Relaxed crystal structures

SrZn2O3 (Pmn21), relaxed in HSE06:
{"group": "Pmn2_1", "cell": {"a": 3.388, "b": 9.191, "c": 5.354}, "sites": [["Sr", "2a", 0, 0.3945, 0.406], ["Zn", "2a", 0, 0.9603, -0.0828], ["Zn", "2a", 0, 0.7447, 0.4325], ["O", "2a", 0, 0.9412, 0.2931], ["O", "2a", 0, 0.7639, 0.7929], ["O", "2a", 0, 0.3857, 0.8715]]}

BaSr4U3O14 (Cmce), relaxed in HSE06:
{"group": "Cmce", "cell": {"a": 11.382, "b": 11.359, "c": 10.987}, "sites": [["Ba", "4a", 0, 0, 0], ["Sr", "8e", 0.25, 0.0221, 0.25], ["Sr", "8f", 0, 0.2487, 0.2758], ["U", "4b", 0.5, 0, 0], ["U", "8c", 0.25, 0.25, 0], ["O", "8f", 0, 0.0663, 0.6593], ["O", "16g", 0.1268, 0.1201, 0.4254], ["O", "16g", 0.1416, 0.1755, 0.1235], ["O", "16g", 0.1708, 0.1373, 0.8838]]}
